Relaxed structures: Sc2CoSiGe

Films of Sc2CoSiGe were cut with (001) or (010) faces. Each has the bulk's composition, and bare surfaces. Indices refer to the conventional cell of the ordered crystal (C2/m). The in-plane lattice was held at the bulk's, and all atoms relaxed.

The (001) surface of Sc2CoSiGe (C2/m), 8.3 Å film, relaxed in r2SCAN:
10
Lattice="5.3292 -0.0001 0 -1.4634 3.6684 0 0 0 19.4915" pbc="T T F"
Sc 1.084 0.433 6.536
Ge 3.934 1.569 6.57
Sc 2.44 3.1 8.309
Co -0.214 2.041 8.756
Si 1.407 0.561 9.215
Si 3.531 1.409 10.277
Co 3.689 3.598 10.735
Sc 1.035 2.539 11.183
Ge 1.005 0.401 12.922
Sc 3.854 1.537 12.956

The (001) surface of Sc2CoSiGe (C2/m), 8.3 Å film, relaxed in PBEsol:
10
Lattice="5.2958 0 0 -1.4542 3.6452 0 0 0 19.4915" pbc="T T F"
Sc 1.095 0.437 6.561
Ge 3.904 1.558 6.596
Sc 2.412 3.075 8.322
Co -0.217 2.026 8.741
Si 1.401 0.559 9.218
Si 3.506 1.399 10.274
Co 3.67 3.577 10.751
Sc 1.041 2.528 11.17
Ge 1.003 0.4 12.895
Sc 3.813 1.521 12.93

The (001) surface of Sc2CoSiGe (C2/m), 8.3 Å film, relaxed in r2SCAN+rVV10:
10
Lattice="5.3153 -0.0007 0 -1.4601 3.6599 0 0 0 19.4915" pbc="T T F"
Sc 1.089 0.434 6.537
Ge 3.923 1.565 6.575
Sc 2.434 3.092 8.312
Co -0.215 2.035 8.756
Si 1.405 0.561 9.213
Si 3.52 1.404 10.278
Co 3.68 3.589 10.736
Sc 1.032 2.533 11.18
Ge 1.003 0.4 12.917
Sc 3.836 1.53 12.955

The (010) surface of Sc2CoSiGe (C2/m), 7.8 Å film, relaxed in r2SCAN:
40
Lattice="9.8958 -0.0125 0 -4.5819 8.3649 0 0 0 18.8868" pbc="T T F"
Si 6.681 3.342 6.241
Si -1.367 5.01 6.241
Ge -0.578 1.103 6.447
Ge 5.892 7.249 6.447
Sc 4.318 1.386 6.529
Sc 0.996 6.966 6.529
Sc 0.942 3.558 6.64
Sc 4.372 4.794 6.64
Co 6.967 1.174 6.725
Co -1.653 7.179 6.725
Co 5.549 3.05 8.253
Co -0.235 5.302 8.253
Ge 3.113 2.965 8.36
Ge 2.201 5.388 8.36
Sc 1.471 0.638 8.467
Sc 8.344 2.718 8.451
Sc -3.03 5.635 8.451
Sc 3.843 7.715 8.467
Si 6.049 0.685 8.6
Si -0.735 7.668 8.6
Si 6.504 3.479 10.287
Si -1.19 4.874 10.287
Sc 4.209 1.446 10.436
Sc 1.186 3.538 10.42
Sc 4.128 4.814 10.42
Sc 1.105 6.906 10.436
Ge -0.456 1.212 10.527
Ge 5.77 7.141 10.527
Co 7.004 1.114 10.634
Co -1.69 7.239 10.634
Sc 1.715 0.618 12.247
Co 5.585 2.99 12.162
Co -0.271 5.362 12.162
Sc 3.599 7.735 12.247
Sc 8.235 2.778 12.358
Ge 3.235 3.073 12.44
Ge 2.079 5.279 12.44
Sc -2.921 5.575 12.358
Si 5.872 0.822 12.646
Si -0.558 7.531 12.646

The (010) surface of Sc2CoSiGe (C2/m), 7.8 Å film, relaxed in PBEsol:
40
Lattice="9.8287 0 0 -4.5404 8.2954 0 0 0 18.8868" pbc="T T F"
Si 6.632 3.339 6.265
Si -1.343 4.957 6.265
Ge -0.591 1.098 6.444
Ge 5.879 7.197 6.444
Sc 4.244 1.354 6.557
Sc 1.045 6.942 6.557
Co 6.905 1.168 6.721
Sc 0.96 3.552 6.705
Sc 4.328 4.743 6.705
Co -1.617 7.127 6.721
Co 5.528 2.987 8.274
Co -0.24 5.309 8.274
Sc 8.301 2.711 8.444
Ge 3.1 2.923 8.407
Ge 2.189 5.372 8.407
Sc -3.013 5.584 8.444
Sc 1.452 0.652 8.459
Sc 3.836 7.643 8.459
Si 6.006 0.66 8.607
Si -0.718 7.635 8.607
Si 6.467 3.488 10.28
Si -1.178 4.808 10.28
Sc 4.171 1.436 10.442
Sc 1.192 3.495 10.428
Sc 4.096 4.8 10.428
Sc 1.117 6.859 10.442
Ge -0.456 1.225 10.48
Ge 5.744 7.071 10.48
Co 6.944 1.161 10.613
Co -1.656 7.134 10.613
Sc 1.684 0.595 12.182
Co 5.567 2.98 12.166
Co -0.279 5.316 12.166
Sc 3.604 7.7 12.182
Sc 8.229 2.794 12.33
Sc -2.941 5.501 12.33
Ge 3.235 3.049 12.442
Ge 2.053 5.246 12.442
Si 5.841 0.809 12.622
Si -0.553 7.486 12.622

The (010) surface of Sc2CoSiGe (C2/m), 7.8 Å film, relaxed in r2SCAN+rVV10:
40
Lattice="9.8696 -0.0107 0 -4.5683 8.3402 0 0 0 18.8868" pbc="T T F"
Si 6.661 3.334 6.243
Si -1.36 4.996 6.243
Ge -0.578 1.1 6.448
Ge 5.879 7.229 6.448
Sc 4.295 1.381 6.524
Sc 1.006 6.948 6.524
Sc 0.953 3.547 6.635
Sc 4.348 4.782 6.635
Co 6.945 1.165 6.726
Co -1.644 7.164 6.726
Co 5.535 3.042 8.255
Co -0.234 5.288 8.255
Sc 8.328 2.715 8.448
Ge 3.108 2.956 8.369
Ge 2.194 5.373 8.369
Sc -3.027 5.615 8.448
Sc 1.467 0.636 8.469
Sc 3.835 7.693 8.469
Si 6.03 0.686 8.603
Si -0.728 7.644 8.603
Si 6.49 3.468 10.284
Si -1.189 4.861 10.284
Sc 4.192 1.439 10.439
Sc 1.184 3.528 10.418
Sc 4.117 4.801 10.418
Sc 1.109 6.89 10.439
Ge -0.457 1.208 10.518
Ge 5.758 7.121 10.518
Co 6.985 1.112 10.632
Co -1.684 7.217 10.632
Co 5.575 2.989 12.161
Co -0.274 5.341 12.161
Sc 1.698 0.617 12.252
Sc 3.604 7.712 12.252
Sc 8.225 2.773 12.363
Ge 3.229 3.064 12.439
Ge 2.073 5.265 12.439
Sc -2.924 5.557 12.363
Si 5.859 0.82 12.644
Si -0.557 7.509 12.644
